Relaxed crystal structures

Zr4P3Te2 (P-3m1), relaxed in r2SCAN+rVV10:
{"group": "P-3m1", "cell": {"a": 3.789, "c": 15.991}, "sites": [["P", "1a", 0, 0, 0], ["Zr", "2d", "1/3", "2/3", 0.0955], ["P", "2d", "2/3", "1/3", 0.1882], ["Zr", "2c", 0, 0, 0.2784], ["Te", "2d", "1/3", "2/3", 0.3974]]}

Zr7P6Te2 (P-3m1), relaxed in r2SCAN+rVV10:
{"group": "P-3m1", "cell": {"a": 3.769, "c": 25.105}, "sites": [["Zr", "1a", 0, 0, 0], ["P", "2d", "1/3", "2/3", 0.0602], ["Zr", "2d", "2/3", "1/3", 0.12], ["P", "2c", 0, 0, 0.1802], ["Zr", "2d", "1/3", "2/3", 0.2416], ["P", "2d", "2/3", "1/3", 0.3008], ["Zr", "2c", 0, 0, 0.3583], ["Te", "2d", "1/3", "2/3", 0.4345]]}

Zr5P3Te4 (P-3m1), relaxed in r2SCAN+rVV10:
{"group": "P-3m1", "cell": {"a": 3.828, "c": 22.749}, "sites": [["P", "1a", 0, 0, 0], ["Zr", "2d", "1/3", "2/3", 0.0635], ["Te", "2d", "2/3", "1/3", 0.1461], ["Te", "2c", 0, 0, 0.2898], ["Zr", "2d", "1/3", "2/3", 0.3733], ["P", "2d", "2/3", "1/3", 0.4345], ["Zr", "1b", 0, 0, 0.5]]}

Zr4P3Te2 (R-3m), relaxed in r2SCAN+rVV10:
{"group": "R-3m", "cell": {"a": 3.785, "c": 48.344}, "sites": [["P", "3a", 0, 0, 0], ["Zr", "6c", 0, 0, 0.3017], ["P", "6c", 0, 0, 0.3957], ["Zr", "6c", 0, 0, 0.0922], ["Te", "6c", 0, 0, 0.2017]]}

Zr3P2Te2 (R-3m), relaxed in r2SCAN+rVV10:
{"group": "R-3m", "cell": {"a": 3.8, "c": 78.54}, "sites": [["P", "3a", 0, 0, 0], ["Zr", "6c", 0, 0, 0.3148], ["Te", "6c", 0, 0, 0.3759], ["Te", "6c", 0, 0, 0.2475], ["Zr", "6c", 0, 0, 0.4434], ["P", "6c", 0, 0, 0.1284], ["Zr", "6c", 0, 0, 0.1861], ["P", "3b", 0, 0, 0.5]]}

Zr4P3Te2 (R-3m), relaxed in PBEsol:
{"group": "R-3m", "cell": {"a": 3.738, "c": 47.881}, "sites": [["P", "3a", 0, 0, 0], ["Zr", "6c", 0, 0, 0.3014], ["P", "6c", 0, 0, 0.396], ["Zr", "6c", 0, 0, 0.0924], ["Te", "6c", 0, 0, 0.2007]]}

Zr4P3Te2 (R3m), relaxed in r2SCAN+rVV10:
{"group": "R3m", "cell": {"a": 3.763, "c": 48.799}, "sites": [["P", "3a", 0, 0, 0], ["Zr", "3a", 0, 0, 0.7005], ["Zr", "3a", 0, 0, 0.6328], ["P", "3a", 0, 0, 0.3971], ["P", "3a", 0, 0, 0.2696], ["Zr", "3a", 0, 0, 0.0936], ["Zr", "3a", 0, 0, 0.9064], ["Te", "3a", 0, 0, 0.7995], ["Te", "3a", 0, 0, 0.5338]]}

Zr4P3Te2 (R-3m), relaxed in r2SCAN+rVV10:
{"group": "R-3m", "cell": {"a": 3.765, "c": 48.911}, "sites": [["P", "3a", 0, 0, 0], ["Zr", "6c", 0, 0, 0.3629], ["P", "6c", 0, 0, 0.2699], ["Zr", "6c", 0, 0, 0.4293], ["Te", "6c", 0, 0, 0.1344]]}
